Relaxed point defects in ZrGe2O6 (C2/c)

Each is one defect in a periodic cell, named by the atoms that it adds and removes. Nearby atoms may have rearranged, and its site needn't be the most stable one. Unless it was free, the lattice is the bulk crystal's, which may come from another functional.

One O vacancy (Ge16O47Zr8, charge +2), loosely relaxed in r2SCAN:
71
Lattice="-10.2395 0 0.0645 -1.8462 9.3567 5.3498 1.8462 9.3567 -5.3498" pbc="T T T"
O -7.362 8.825 -4.666
Ge -1.623 8.393 -4.021
Ge -5.679 8.802 -4.048
Zr 1.367 10.274 -3.964
O -0.194 11.498 -3.869
O -7.384 11.563 -3.84
O 0.013 8.667 -3.352
O -2.789 9.241 -3.008
O -5.568 9.347 -2.394
O -0.531 4.533 -2.347
O -0.464 13.817 -2.293
O -3.267 5.256 -1.938
O -8.352 9.801 -1.867
O -3.208 14.551 -1.916
O -3.152 11.705 -1.606
Ge -2.665 10.033 -1.454
Ge -1.598 5.42 -1.279
Zr 0.424 8.287 -1.303
Zr -4.687 12.876 -1.265
Ge -1.542 14.782 -1.292
O -0.916 16.417 -1.292
O -3.313 2.342 -1.17
Zr -4.55 3.82 -1.219
Ge -7.767 5.358 -1.235
O -8.346 6.982 -1.194
O -1.141 7.089 -1.156
Ge -6.698 9.984 -1.213
O -6.175 11.629 -0.927
O -1.005 9.89 -0.779
O -5.93 14.743 -0.806
O -6.109 5.254 -0.531
O -8.759 4.26 -0.295
O -3.754 9.281 -0.296
O -6.558 8.963 0.246
O -6.607 0.592 0.292
O -1.464 4.671 0.303
O -1.412 14.219 0.353
O -4.211 13.409 0.703
O -4.176 4.174 0.829
O -9.383 8.758 0.803
O -9.195 11.595 1.04
Zr -0.589 10.39 1.211
Ge -3.619 8.694 1.34
Zr -5.606 15.059 1.265
O -3.89 16.058 1.296
O -6.847 16.551 1.267
Ge -8.692 3.843 1.402
Ge -2.5 3.823 1.444
O -4.303 7.076 1.37
O -2.043 11.659 1.358
Ge -2.547 13.335 1.354
Zr -5.594 5.641 1.5
Ge -7.754 8.582 1.462
O -1.93 8.814 1.942
O -7.477 6.857 2.025
Ge -8.562 12.826 2.044
O -6.927 13.498 2.014
O -7.035 4.083 2.078
O -9.631 4.967 2.4
O -4.609 9.701 2.38
O -9.64 14.153 2.44
O -7.489 9.51 2.921
Ge -8.723 6.185 3.275
O -10.325 10.13 3.336
O -8.205 12.026 3.704
O -9.796 7.457 3.763
Zr -11.58 8.395 4.02
Ge -8.68 10.293 3.953
Ge -4.479 10.077 4.085
O -2.794 9.907 4.673
O -5.471 8.972 5.027

One Zr vacancy (Ge16O48Zr7, charge -4), loosely relaxed in r2SCAN:
71
Lattice="-10.2395 0 0.0645 -1.8462 9.3567 5.3498 1.8462 9.3567 -5.3498" pbc="T T T"
O -4.644 9.377 -5.078
O -7.375 8.472 -4.625
Ge -1.673 8.622 -4.015
Ge -5.791 8.621 -3.946
O -5.192 6.967 -3.775
O -6.891 11.26 -3.491
O -0.088 8.478 -3.336
O -2.819 9.38 -2.883
O -0.57 13.515 -2.498
O -0.501 4.855 -2.432
O -5.655 9.231 -2.315
O -3.156 14.638 -1.967
O -3.293 5.336 -1.941
O -8.532 9.948 -1.708
Ge -6.844 10.363 -1.611
O -3.098 11.798 -1.464
Zr 0.476 8.427 -1.433
Ge -1.443 14.624 -1.436
Ge -7.669 14.911 -1.355
O -0.818 16.239 -1.372
Zr -4.725 3.725 -1.346
Ge -1.645 5.563 -1.256
Ge -2.639 10.11 -1.302
Zr -4.586 13.078 -1.261
Ge -7.872 5.263 -1.17
O -8.501 6.877 -1.235
O -6.209 2.44 -1.145
O -6.128 11.914 -1.074
O -1.217 7.213 -0.994
O -0.975 9.971 -0.691
O -6.02 14.688 -0.67
O -6.158 5.283 -0.639
O -8.811 14.208 -0.175
O -8.741 4.15 -0.108
O -3.731 9.434 -0.121
O -6.586 9.603 0.107
O -1.479 4.62 0.22
O -1.362 13.99 0.208
O -4.232 4.19 0.652
O -9.323 8.798 0.795
O -4.116 13.485 0.769
O -2.405 1.914 0.885
Ge -2.595 3.608 1.166
Ge -7.587 8.755 1.234
O -9.205 11.655 1.158
O -4.118 16.324 1.162
O -4.112 7.084 1.29
Ge -8.7 13.31 1.331
Zr -5.581 5.786 1.372
Zr -10.698 10.322 1.402
Ge -2.456 13.312 1.413
Zr -5.579 15.087 1.369
O -7.059 7.075 1.458
Ge -3.574 8.762 1.508
Ge -8.561 3.599 1.578
O -1.949 11.657 1.587
O -1.838 8.801 1.946
O -7.04 13.487 1.974
O -6.927 4.186 2.092
O -9.683 4.602 2.525
O -9.797 13.986 2.536
O -4.569 9.622 2.631
O -7.424 9.433 2.86
O -10.18 9.967 3.43
O -9.947 7.202 3.726
O -5.024 11.924 3.82
Ge -8.515 10.109 4.041
Zr -11.631 8.424 4.172
O -2.621 9.949 4.449
Ge -4.307 10.372 4.352
O -5.499 9.244 5.057

One Zr vacancy (Ge16O48Zr7, charge -3, atomic moments summing to 0.9 μB), loosely relaxed in r2SCAN:
71
Lattice="-10.2395 0 0.0645 -1.8462 9.3567 5.3498 1.8462 9.3567 -5.3498" pbc="T T T"
O -4.643 9.404 -5.087
O -7.386 8.522 -4.67
Ge -5.795 8.628 -3.98
Ge -1.668 8.631 -3.978
O -5.212 6.973 -3.817
O -6.949 11.267 -3.479
O -0.075 8.527 -3.288
O -2.819 9.41 -2.873
O -0.569 13.468 -2.489
O -0.499 4.858 -2.421
O -5.658 9.237 -2.345
O -3.145 14.631 -1.976
O -3.306 5.339 -1.939
O -8.509 9.938 -1.652
Ge -6.818 10.411 -1.685
Zr -4.737 3.735 -1.355
Zr 0.426 8.36 -1.375
O -3.087 11.813 -1.436
Ge -1.432 14.596 -1.438
Ge -7.655 14.898 -1.351
O -0.786 16.207 -1.407
Ge -1.659 5.546 -1.256
Ge -2.645 10.123 -1.285
Zr -4.572 13.093 -1.252
O -6.221 2.453 -1.171
Ge -7.881 5.234 -1.169
O -8.532 6.844 -1.202
O -6.116 11.922 -1.069
O -1.246 7.202 -0.982
O -0.983 9.96 -0.672
O -6.007 14.695 -0.671
O -6.169 5.273 -0.633
O -8.814 14.212 -0.184
O -8.743 4.104 -0.119
O -3.757 9.446 -0.114
O -6.658 9.598 0.064
O -1.476 4.625 0.229
O -1.357 13.998 0.215
O -4.229 4.172 0.652
O -9.333 8.794 0.804
O -4.116 13.505 0.775
O -2.355 1.916 0.869
Ge -2.59 3.612 1.165
O -9.195 11.663 1.15
O -4.1 16.333 1.208
O -4.111 7.074 1.278
Ge -7.608 8.733 1.251
Ge -8.698 13.321 1.326
Zr -5.58 5.769 1.37
Zr -10.699 10.361 1.403
Ge -2.457 13.325 1.418
Zr -5.578 15.102 1.37
O -7.053 7.069 1.463
Ge -3.553 8.736 1.49
Ge -8.566 3.609 1.577
O -1.958 11.667 1.594
O -1.827 8.797 1.937
O -7.04 13.505 1.968
O -6.929 4.171 2.09
O -9.685 4.614 2.516
O -9.802 13.989 2.528
O -4.504 9.603 2.671
O -7.399 9.445 2.854
O -10.171 9.957 3.412
O -9.92 7.196 3.72
O -5.036 11.925 3.81
Ge -8.51 10.121 4.026
Zr -11.587 8.365 4.118
O -2.643 9.939 4.394
Ge -4.331 10.411 4.419
O -5.494 9.243 5.087

One interstitial O atom (Ge16O49Zr8, charge -2), loosely relaxed in r2SCAN:
73
Lattice="-10.2395 0 0.0645 -1.8462 9.3567 5.3498 1.8462 9.3567 -5.3498" pbc="T T T"
O -4.775 9.482 -5.219
O -7.466 8.781 -4.615
Ge -5.749 8.584 -4.092
Ge -1.681 8.554 -3.996
Zr -8.839 10.422 -3.987
O -0.109 11.68 -3.796
O 0 8.795 -3.401
O -2.706 9.507 -2.939
O -5.617 9.24 -2.463
O -0.53 14.118 -2.363
O -3.183 5.218 -1.954
O -8.352 9.998 -1.968
O -3.311 14.705 -1.982
O -3.021 11.885 -1.529
Ge -1.474 5.276 -1.408
O -0.837 6.916 -1.37
O -8.085 7.302 -1.372
Ge -6.67 10.105 -1.365
O -3.188 2.407 -1.348
Zr -4.664 3.716 -1.285
Ge -7.623 5.621 -1.278
Zr -9.757 8.37 -1.307
Ge -2.558 10.213 -1.328
O -6.089 11.749 -1.303
Zr -4.62 13.065 -1.309
Ge -1.679 14.965 -1.307
O -8.477 16.226 -1.266
Ge -7.809 14.6 -1.206
O -6.238 2.545 -1
O -0.893 9.937 -0.74
O -6.098 14.562 -0.67
O -5.975 5.371 -0.645
O -3.66 9.223 -0.371
O -8.766 4.794 -0.209
O -8.704 13.496 -0.192
O -1.393 4.746 0.269
O -6.526 9.475 0.262
O -1.724 14.471 0.346
O -9.312 8.819 0.727
O -4.126 13.41 0.679
O -4.147 4.179 0.766
O -9.166 2.308 1.134
O -4.058 7.044 1.236
O -2.46 11.215 1.201
O -0.452 12.48 1.212
Ge -2.315 13.022 1.242
Ge -8.621 3.962 1.336
Ge -3.501 8.716 1.304
Zr -0.494 10.455 1.334
O -4.103 16.269 1.292
Ge -2.498 3.983 1.41
Zr -5.565 5.802 1.367
O -7.125 7.002 1.443
Ge -7.645 8.678 1.364
Zr -5.582 14.929 1.368
O -7.047 16.286 1.402
Ge -8.854 13.028 1.525
O -1.837 8.757 1.946
O -8.739 11.236 1.85
O -6.976 4.163 1.979
O -7.054 13.44 2.088
O -4.645 9.483 2.397
O -9.528 14.408 2.441
O -9.754 4.67 2.484
O -2.375 13.553 2.948
O -7.488 9.195 3.03
O -10.315 9.935 3.438
Ge -8.6 10.291 3.868
Zr -1.386 8.342 3.998
Ge -4.461 10.118 4.016
O -3.069 7.292 4.087
O -2.788 9.993 4.636
O -5.499 9.192 5.08

One interstitial O atom (Ge16O49Zr8, charge -1, atomic moments summing to 0.9 μB), loosely relaxed in r2SCAN:
73
Lattice="-10.2395 0 0.0645 -1.8462 9.3567 5.3498 1.8462 9.3567 -5.3498" pbc="T T T"
O -4.717 9.466 -5.092
O -7.451 8.803 -4.612
Ge -1.65 8.528 -4.014
Ge -5.781 8.602 -3.999
Zr 1.388 10.416 -4.044
O -5.212 6.961 -3.887
O -0.15 11.639 -3.848
O 0.013 8.778 -3.398
O -2.72 9.426 -2.946
O -0.553 4.249 -2.386
O -5.637 9.313 -2.406
O -0.535 14.031 -2.38
O -3.212 5.233 -1.961
O -8.39 9.997 -1.95
O -3.295 14.644 -1.949
O -3.147 11.786 -1.498
Ge -1.522 5.322 -1.385
O -0.898 6.96 -1.353
Zr 0.468 8.373 -1.356
Zr -4.672 3.705 -1.303
Ge -7.621 5.625 -1.309
O -8.107 7.305 -1.29
Ge -6.73 10.137 -1.308
Ge -2.594 10.137 -1.344
Zr -4.682 13.032 -1.336
Ge -7.763 14.724 -1.281
Ge -1.648 14.858 -1.289
O -6.209 11.8 -1.239
O -1.128 16.525 -1.201
O -6.247 2.509 -1.138
O -0.922 9.94 -0.728
O -6.08 14.619 -0.684
O -5.991 5.343 -0.635
O -8.752 4.733 -0.28
O -3.662 9.162 -0.338
O -8.767 13.729 -0.253
O -1.414 4.754 0.275
O -6.548 9.456 0.29
O -1.62 14.23 0.334
O -4.178 4.131 0.747
O -4.229 13.404 0.689
O -9.329 8.797 0.759
O -9.184 2.314 1.157
O -2.375 11.306 1.238
Ge -8.641 3.973 1.301
O -4.03 6.966 1.3
Ge -3.499 8.638 1.328
Ge -2.548 13.053 1.291
O -4.033 16.228 1.263
Ge -2.522 3.948 1.378
Zr -5.571 5.748 1.388
Ge -7.658 8.633 1.378
Zr -10.693 10.45 1.384
Ge -8.749 13.19 1.436
Zr -5.595 14.998 1.36
O -7.117 6.973 1.501
O -8.69 11.347 1.459
O -10.467 12.417 1.457
O -6.994 4.133 1.972
O -1.838 8.782 1.967
O -7.015 13.475 2.046
O -9.738 4.76 2.426
O -4.614 9.489 2.384
O -9.464 14.563 2.36
O -7.469 9.3 2.991
O -10.245 9.947 3.419
O -10.181 7.023 4.004
Zr -1.389 8.351 3.998
Ge -4.461 10.116 4.01
Ge -8.579 10.199 4.021
O -5.032 11.764 3.979
O -2.793 9.971 4.638
O -5.502 9.173 5.064

One interstitial Zr atom (Ge16O48Zr9, charge +4), loosely relaxed in r2SCAN:
73
Lattice="-10.2395 0 0.0645 -1.8462 9.3567 5.3498 1.8462 9.3567 -5.3498" pbc="T T T"
O -4.883 9.4 -4.843
O -7.659 8.378 -4.416
Ge -1.787 8.7 -3.993
Zr -8.833 10.438 -3.926
Ge -5.915 8.406 -3.826
O -0.073 11.694 -3.803
O -0.022 8.475 -3.432
O -0.44 5.236 -2.802
O -2.711 9.505 -2.757
O -3.18 5.277 -2.079
O -5.83 8.892 -2.149
O -3.22 14.713 -2.046
O -8.424 9.948 -1.886
O -8.543 7.052 -1.791
Ge -7.728 14.755 -1.455
Zr -4.56 3.602 -1.398
Ge -1.584 5.608 -1.39
O -6.05 11.686 -1.413
Zr -4.669 13.061 -1.447
Ge -1.575 14.799 -1.434
Ge -7.657 5.555 -1.325
O -2.942 12.023 -1.341
O -5.99 2.265 -1.176
Ge -6.732 10.092 -1.22
Ge -2.605 10.316 -1.219
O -1.157 7.264 -1.064
Zr 0.343 8.543 -1.136
O -5.992 5.287 -0.832
O -6.079 14.585 -0.773
O -0.984 16.349 -0.699
O -0.949 10.086 -0.549
O -8.732 4.543 -0.398
O -8.835 13.931 -0.343
O -3.734 0.308 -0.083
O -3.759 9.603 -0.103
O -1.29 4.603 0.008
O -1.431 14.162 0.266
O -6.692 9.747 0.502
O -4.077 4.169 0.608
O -4.206 13.486 0.642
O -9.315 8.82 0.857
O -9.098 2.175 1.128
O -7.101 6.957 1.085
O -3.987 6.987 1.127
O -4.133 16.411 1.104
Ge -8.573 3.858 1.227
Ge -2.408 3.997 1.234
Zr -5.504 5.739 1.216
Ge -8.58 13.332 1.274
Ge -2.609 13.264 1.317
Zr -5.583 15.065 1.269
Ge -3.577 8.666 1.359
O -9.275 11.749 1.431
Zr -0.821 15.975 1.433
O -7.241 16.109 1.437
Ge -7.616 8.591 1.464
Zr -10.718 10.462 1.582
O -2.031 11.707 1.747
O -6.926 4.137 1.873
O -6.956 13.423 1.949
O -1.919 8.822 2.059
O -9.639 14.493 2.228
O -9.705 4.644 2.321
O -4.673 9.196 2.624
O -2.251 4.929 2.741
O -7.563 8.904 3.186
O -10.189 9.924 3.567
O -10.167 7.046 3.828
O -4.775 11.858 3.753
Zr -11.563 8.378 4.045
Ge -4.412 10.179 4.047
Ge -8.486 10.004 4.213
O -2.775 9.879 4.73

One interstitial Ge atom (Ge17O48Zr8, charge +4), loosely relaxed in r2SCAN:
73
Lattice="-10.2395 0 0.0645 -1.8462 9.3567 5.3498 1.8462 9.3567 -5.3498" pbc="T T T"
O -7.338 8.325 -4.39
Ge -1.639 8.463 -4.103
Zr 1.253 10.494 -4.009
Ge -5.564 8.873 -3.922
O -5.221 7.052 -3.849
O -0.251 11.647 -3.754
O -0.021 8.793 -3.445
O -2.904 9.142 -3.056
O -7.477 5.312 -2.945
O -0.459 4.209 -2.355
O -5.579 9.674 -2.401
O -0.439 14.077 -2.306
O -3.1 5.177 -1.95
O -8.435 10.037 -1.993
O -3.272 14.517 -1.867
Ge -2.74 9.891 -1.457
O -3.334 11.53 -1.52
O -0.799 6.891 -1.352
O -7.998 7.409 -1.447
Zr 0.464 8.367 -1.427
Zr -4.677 12.923 -1.363
O -3.215 2.334 -1.276
Ge -1.403 5.263 -1.315
Ge -6.827 10.327 -1.3
Ge -7.658 14.591 -1.301
Zr -4.512 3.76 -1.223
O -6.477 12.043 -1.197
Ge -1.631 14.801 -1.225
Ge -7.574 5.775 -1.113
O -1.075 16.46 -1.027
O -8.411 16.225 -0.946
O -1.056 9.797 -0.826
O -6.013 14.654 -0.675
O -5.945 5.312 -0.603
O -3.7 8.872 -0.395
O -8.752 4.775 -0.273
O -6.632 0.46 0.196
O -8.614 14.124 0.208
O -1.34 4.648 0.319
O -6.569 9.628 0.275
O -1.404 14.051 0.35
O -9.303 8.811 0.667
O -4.175 13.345 0.685
O -4.145 4.16 0.8
Ge -8.733 15.84 0.946
O -9.229 2.279 1.101
Zr -0.555 10.273 1.187
O -9.393 11.686 1.217
O -3.88 16.117 1.166
Ge -8.671 3.927 1.281
O -7.119 6.979 1.304
Ge -3.569 8.527 1.305
Ge -7.628 8.656 1.288
O -2.16 11.387 1.264
Ge -2.514 13.087 1.325
Zr -5.379 14.91 1.336
Ge -2.494 3.997 1.466
Zr -5.596 5.698 1.474
O -4.04 6.872 1.542
O -1.88 8.656 1.948
Ge -8.541 13.026 1.857
O -7.037 4.104 1.985
O -6.843 13.492 2.071
O -4.549 9.59 2.301
O -9.796 4.729 2.427
O -7.522 9.338 2.914
O -10.295 9.887 3.34
O -8.24 12.061 3.636
Ge -8.644 10.304 3.848
Zr -1.488 8.38 3.924
Ge -4.471 10.049 3.981
O -2.78 9.882 4.661
O -5.533 9.075 4.976

One interstitial Ge atom (Ge17O48Zr8, charge +2), loosely relaxed in r2SCAN:
73
Lattice="-10.2395 0 0.0645 -1.8462 9.3567 5.3498 1.8462 9.3567 -5.3498" pbc="T T T"
O -4.766 9.421 -4.844
O -7.542 8.749 -4.489
O -2.417 7.245 -4.034
Ge -1.872 8.911 -3.871
Zr 1.342 10.391 -3.941
O -0.218 11.597 -3.87
Ge -5.892 8.496 -3.848
O -0.19 8.926 -3.237
O -2.874 9.85 -2.757
O -5.743 8.989 -2.172
O -3.198 5.231 -2.085
O -3.203 14.519 -2.103
O -8.406 9.961 -1.845
Ge -1.536 14.768 -1.559
Zr -4.601 3.577 -1.463
Ge -1.517 5.372 -1.531
O -8.297 7.146 -1.482
Zr -4.771 13.113 -1.419
Ge -7.745 14.846 -1.415
Ge -7.643 5.538 -1.342
O -0.99 7.009 -1.26
Zr 0.396 8.414 -1.257
O -6.076 11.693 -1.32
O -6.043 2.265 -1.241
Ge -6.734 10.069 -1.201
Ge -2.64 10.26 -1.074
O -1.063 16.375 -1.107
O -3.022 11.997 -0.856
O -5.984 5.24 -0.831
O -6.081 14.647 -0.762
O -0.984 9.926 -0.523
O -8.731 4.515 -0.422
O -8.807 13.861 -0.392
O -3.843 0.31 -0.095
O -1.281 4.445 -0.066
O -3.78 9.373 -0.08
O -1.445 14.011 0.112
O -4.11 4.096 0.545
O -6.67 9.673 0.507
O -4.297 13.568 0.622
O -9.317 8.759 0.838
Ge -2.683 12.923 0.935
Ge -2.442 3.898 1.144
Ge -8.658 3.944 1.241
Zr -5.516 5.656 1.206
O -7.037 6.914 1.241
O -3.956 6.862 1.225
O -9.257 2.31 1.274
O -9.29 11.688 1.343
Ge -8.632 13.291 1.254
Zr -5.595 15.155 1.32
Ge -7.64 8.543 1.455
Ge -3.554 8.548 1.452
Ge -1.112 15.432 1.513
O -7.291 16.163 1.465
Zr -10.681 10.322 1.578
O -2.071 11.489 1.658
O -6.984 4.103 1.888
O -7.001 13.456 1.913
O -1.896 8.758 2.087
O -9.661 4.967 2.266
O -9.721 14.335 2.283
O -2.343 14.155 2.418
O -4.699 9.135 2.645
O -2.226 4.758 2.67
O -7.568 8.91 3.167
O -10.198 9.912 3.569
O -4.842 11.804 3.675
O -10.134 7.135 4.014
Zr -1.424 8.363 4.101
Ge -4.482 10.14 4.064
Ge -8.507 9.987 4.198
O -2.852 9.889 4.745

One interstitial Ge atom (Ge17O48Zr8, charge +1, atomic moments summing to 0.8 μB), loosely relaxed in r2SCAN:
73
Lattice="-10.2395 0 0.0645 -1.8462 9.3567 5.3498 1.8462 9.3567 -5.3498" pbc="T T T"
O -4.735 9.418 -4.873
O -7.544 8.758 -4.53
O -2.464 7.305 -3.996
Zr 1.356 10.378 -3.981
Ge -5.897 8.529 -3.882
Ge -1.858 8.944 -3.899
O -0.173 11.618 -3.928
O -0.17 8.932 -3.28
O -0.477 4.888 -2.757
O -2.809 9.942 -2.802
O -0.433 14.024 -2.564
O -5.72 9.09 -2.231
O -3.228 5.271 -2.075
O -3.211 14.523 -2.107
O -8.397 9.959 -1.878
Zr -4.596 3.603 -1.463
Ge -1.573 5.496 -1.46
O -8.329 7.092 -1.465
Zr -4.773 13.161 -1.376
Ge -1.581 14.697 -1.43
Ge -7.815 14.797 -1.428
Ge -7.668 5.484 -1.333
Zr 0.409 8.425 -1.289
O -6.156 11.774 -1.274
O -6.032 2.279 -1.245
O -1.102 7.155 -1.206
Ge -6.731 10.125 -1.233
Ge -2.601 10.291 -1.099
O -1.093 16.341 -1.09
O -3.118 11.967 -0.855
O -6.001 5.227 -0.818
O -6.162 14.701 -0.796
O -0.927 9.983 -0.567
O -8.734 4.459 -0.397
O -8.866 13.852 -0.358
O -3.696 9.302 -0.148
O -1.331 4.6 0.025
O -1.538 13.946 0.223
O -6.615 9.632 0.446
O -4.315 13.839 0.502
O -4.118 4.079 0.56
O -9.265 8.701 0.788
Ge -2.458 3.925 1.198
Zr -5.51 5.639 1.222
O -3.949 6.839 1.186
Ge -2.863 12.813 1.189
O -9.193 2.246 1.273
Ge -8.648 3.899 1.266
O -7.022 6.901 1.269
O -9.131 11.603 1.335
Ge -8.622 13.257 1.268
Zr -5.631 15.203 1.301
Ge -7.594 8.541 1.417
Ge -3.484 8.512 1.4
O -7.363 16.188 1.444
Ge -1.159 15.365 1.536
Zr -10.586 10.284 1.557
O -1.882 11.396 1.752
O -6.987 4.112 1.901
O -6.993 13.484 1.918
O -1.826 8.653 2.034
O -9.734 4.853 2.272
O -9.739 14.244 2.315
O -4.63 9.165 2.57
O -7.521 8.968 3.113
O -10.17 9.863 3.569
O -4.838 11.821 3.665
O -10.196 7.087 3.947
Ge -4.457 10.151 4.01
Zr -1.45 8.324 4.067
Ge -8.485 9.994 4.172
O -2.834 9.902 4.697
O -5.66 9.637 5.194

O in place of one Zr atom (Ge16O49Zr7, charge +2), loosely relaxed in r2SCAN:
72
Lattice="-10.2395 0 0.0645 -1.8462 9.3567 5.3498 1.8462 9.3567 -5.3498" pbc="T T T"
O -4.691 9.33 -5.01
O -7.426 8.619 -4.5
Ge -1.697 8.506 -4.075
O 1.382 11.223 -4.018
Ge -5.775 8.493 -3.897
O -5.264 6.823 -3.781
O 0.273 11.863 -3.655
O -0.043 8.618 -3.472
O -2.769 9.358 -2.96
O -0.51 4.393 -2.413
O -5.582 9.271 -2.339
O -0.473 14.139 -2.335
O -3.295 14.574 -1.965
O -3.223 5.222 -1.948
O -8.388 10.034 -1.849
O -8.082 7.211 -1.49
Zr -9.672 8.447 -1.479
O -3.161 11.71 -1.471
Ge -1.532 5.436 -1.444
Ge -7.636 5.537 -1.355
O -0.961 7.079 -1.414
Ge -2.606 10.054 -1.358
O -3.054 2.464 -1.308
Zr -4.642 3.613 -1.282
Ge -6.715 10.105 -1.288
O -6.232 11.783 -1.254
Zr -4.676 12.964 -1.326
Ge -1.68 14.895 -1.26
Ge -7.785 14.792 -1.166
O -8.352 16.434 -1.209
O -6.126 2.328 -1.146
O -1.234 16.569 -1.124
O -0.932 9.871 -0.749
O -6.092 14.572 -0.667
O -6.024 5.213 -0.644
O -8.845 4.774 -0.283
O -3.654 9.164 -0.264
O -8.803 13.745 -0.199
O -1.295 4.891 0.239
O -6.547 9.455 0.34
O -1.464 14.083 0.269
O -9.313 8.701 0.691
O -4.201 13.35 0.695
O -4.078 4.102 0.781
O -9.604 2.515 1.041
O -4.067 16.198 1.163
O -4.051 6.917 1.333
Ge -7.665 8.543 1.349
O -1.99 11.484 1.334
Ge -2.531 13.139 1.3
Ge -8.723 4.297 1.368
Ge -2.436 4.28 1.37
Zr -5.582 5.701 1.373
O -7.169 6.86 1.412
Ge -3.514 8.587 1.386
Zr -10.698 10.211 1.401
O -9.165 11.479 1.403
Ge -8.627 13.136 1.438
Zr -5.58 14.963 1.368
O -7.087 4.084 1.963
O -1.863 8.716 2.044
O -6.958 13.347 2.047
O -4.606 9.534 2.392
O -9.871 4.874 2.506
O -9.695 14.08 2.468
O -7.506 9.131 2.993
O -10.219 9.862 3.479
Ge -4.433 10.137 4.038
Ge -8.543 10.033 4.089
Zr -1.487 8.441 4.208
O -2.759 10.042 4.59
O -5.574 9.282 5.063

O in place of one Zr atom (Ge16O49Zr7, charge -2), loosely relaxed in r2SCAN:
72
Lattice="-10.2395 0 0.0645 -1.8462 9.3567 5.3498 1.8462 9.3567 -5.3498" pbc="T T T"
O -4.74 9.468 -4.976
O -7.446 8.569 -4.518
Ge -1.632 8.6 -4.053
Ge -5.83 8.583 -3.893
O -5.195 6.943 -3.76
O -0.01 8.701 -3.445
O -8.916 11.579 -3.443
O -2.775 9.357 -2.929
O -0.541 4.541 -2.394
O -0.54 13.794 -2.381
O -5.627 9.38 -2.343
O -3.241 5.284 -1.981
O -3.247 14.526 -1.96
O -8.124 7.188 -1.47
Zr -9.683 8.493 -1.48
O -8.415 10.032 -1.545
Zr -4.631 3.622 -1.376
Ge -1.568 5.556 -1.378
O -3.185 11.691 -1.417
Ge -7.683 5.522 -1.315
O -1.026 7.187 -1.344
Ge -2.619 10.03 -1.325
Zr -4.69 12.953 -1.289
Ge -1.585 14.729 -1.303
Ge -7.72 14.92 -1.263
O -6.113 2.341 -1.239
Ge -6.738 10.08 -1.164
O -1.042 16.371 -1.194
O -6.184 11.747 -1.018
O -6.038 5.213 -0.671
O -0.945 9.929 -0.715
O -6.051 14.617 -0.675
O -8.817 4.746 -0.21
O -3.671 9.155 -0.227
O -8.811 14.047 -0.184
O -1.462 5.058 0.307
O -1.437 13.962 0.264
O -6.472 9.259 0.38
O -4.137 4.02 0.685
O -4.186 13.406 0.727
O -9.329 8.675 0.782
O -9.541 2.388 1.065
O -1.741 2.351 1.056
O -4.049 16.298 1.089
Ge -2.451 4.005 1.283
O -4.066 6.838 1.273
O -9.221 11.588 1.262
Zr -5.552 15.069 1.346
Ge -8.751 4.005 1.37
Zr -5.582 5.607 1.369
Ge -7.676 8.467 1.391
Ge -3.505 8.508 1.4
Zr -10.7 10.239 1.408
Ge -8.664 13.237 1.364
Ge -2.537 13.15 1.376
O -7.151 6.788 1.499
O -2.033 11.488 1.475
O -7.067 3.993 2
O -1.832 8.665 1.969
O -6.988 13.434 1.974
O -9.783 4.823 2.504
O -4.662 9.301 2.456
O -9.726 14.064 2.496
O -7.504 9.114 3.017
O -10.214 9.933 3.452
O -4.928 11.808 3.77
O -10.014 7.22 3.941
Ge -4.372 10.147 3.989
Ge -8.549 10.04 4.079
Zr -11.685 8.433 4.268
O -2.704 9.971 4.377
O -5.54 9.472 5.134

O in place of one Zr atom (Ge16O49Zr7, charge -4), loosely relaxed in r2SCAN:
72
Lattice="-10.2395 0 0.0645 -1.8462 9.3567 5.3498 1.8462 9.3567 -5.3498" pbc="T T T"
O -4.702 9.444 -5.004
O -7.421 8.471 -4.569
Ge -1.695 8.61 -4.003
Ge -5.829 8.615 -3.906
O -5.172 6.973 -3.792
O -6.727 11.226 -3.529
O -0.107 8.517 -3.312
O -2.85 9.295 -2.835
O -0.492 4.751 -2.495
O -0.564 13.404 -2.528
O -5.675 9.203 -2.259
O -3.252 5.291 -1.956
O -3.146 14.553 -1.996
O -8.539 10.031 -1.642
O -3.146 11.767 -1.488
Ge -1.428 14.515 -1.463
Zr -4.729 3.706 -1.37
Zr 0.461 8.464 -1.422
Ge -6.838 10.237 -1.397
Ge -7.638 14.98 -1.359
O -0.77 16.12 -1.374
Ge -1.589 5.448 -1.278
Ge -7.751 5.478 -1.254
O -8.294 7.121 -1.265
Ge -2.674 10.091 -1.284
Zr -4.66 13.04 -1.332
O -6.234 2.446 -1.155
O -1.064 7.068 -0.983
O -6.145 11.829 -1.021
O -6.059 5.351 -0.685
O -1.012 9.943 -0.662
O -6.001 14.683 -0.682
O -8.775 14.137 -0.27
O -8.7 4.415 -0.236
O -3.761 9.398 -0.109
O -1.466 4.465 0.18
O -6.593 9.479 0.245
O -1.352 13.855 0.173
O -4.233 4.151 0.638
O -4.151 13.462 0.702
O -9.361 8.791 0.837
O -2.578 1.797 0.866
Ge -2.612 3.503 1.14
O -9.889 2.391 1.159
O -4.075 16.283 1.199
O -4.145 7.06 1.311
Ge -7.655 8.641 1.341
O -9.333 11.735 1.256
Ge -2.51 13.226 1.349
Ge -8.712 13.365 1.304
Ge -8.705 3.739 1.413
Zr -5.579 5.732 1.371
Zr -0.502 10.31 1.385
Zr -5.562 15.074 1.365
O -7.115 6.974 1.532
Ge -3.607 8.738 1.526
O -2.078 11.553 1.552
O -7.005 4.143 2.027
O -1.874 8.766 1.979
O -7.042 13.471 1.951
O -9.645 4.831 2.446
O -9.708 14.279 2.429
O -4.652 9.569 2.625
O -7.503 9.381 2.935
O -10.251 9.988 3.482
O -9.902 7.289 3.829
O -5.048 11.882 3.793
Ge -8.583 10.119 4.093
Zr -1.44 8.385 4.151
Ge -4.408 10.301 4.341
O -2.74 9.82 4.466
O -5.585 9.15 5.045
